Relaxed structures: Im-3m Mo(110) on I-42d AgAlTe2(110)

8 cells of Mo(110) on 1 of AgAlTe2(110), with [1-1-2] along [1-11]; the film is strained by +0.6% and −4.5% in the plane and +1.3% along its normal. The learned potential PET-MAD placed the film on the substrate, for up to three pairs of terminations. DFT then relaxed up to 6 Å on each side of the interface, with the rest of the substrate held and the rest of the film rigid, and the same atoms of each slab alone.

The strained slab of Im-3m Mo(110) alone (Mo48), relaxed in r2SCAN+rVV10:
48
Lattice="7.5008 0 0 -2.1458 7.1874 0 0 0 25.6" pbc="T T F"
Mo 4.063 0.439 7.263
Mo 6.607 1.337 7.264
Mo 1.651 2.236 7.264
Mo 4.196 3.134 7.264
Mo -0.761 4.033 7.264
Mo 1.784 4.931 7.264
Mo 4.329 5.829 7.264
Mo -0.627 6.728 7.264
Mo 0.311 0.439 9.418
Mo 2.856 1.338 9.418
Mo 5.401 2.236 9.418
Mo 0.444 3.134 9.418
Mo 2.989 4.033 9.418
Mo 5.533 4.932 9.418
Mo 0.577 5.83 9.418
Mo 3.122 6.728 9.418
Mo 4.061 0.439 11.664
Mo 6.605 1.338 11.663
Mo 1.649 2.236 11.663
Mo 4.194 3.135 11.663
Mo -0.762 4.033 11.664
Mo 1.782 4.931 11.663
Mo 4.327 5.83 11.664
Mo -0.63 6.728 11.663
Mo 0.31 0.44 13.921
Mo 2.854 1.339 13.921
Mo 5.399 2.237 13.921
Mo 0.443 3.135 13.921
Mo 2.987 4.034 13.921
Mo 5.532 4.932 13.921
Mo 0.576 5.831 13.921
Mo 3.12 6.729 13.921
Mo 4.064 0.441 16.171
Mo 6.609 1.339 16.171
Mo 1.652 2.238 16.171
Mo 4.197 3.136 16.171
Mo -0.759 4.035 16.171
Mo 1.785 4.933 16.171
Mo 4.33 5.832 16.171
Mo -0.626 6.73 16.171
Mo 0.314 0.445 18.334
Mo 2.858 1.343 18.334
Mo 5.403 2.241 18.334
Mo 0.447 3.14 18.334
Mo 2.991 4.038 18.334
Mo 5.536 4.937 18.334
Mo 0.58 5.835 18.334
Mo 3.124 6.734 18.334
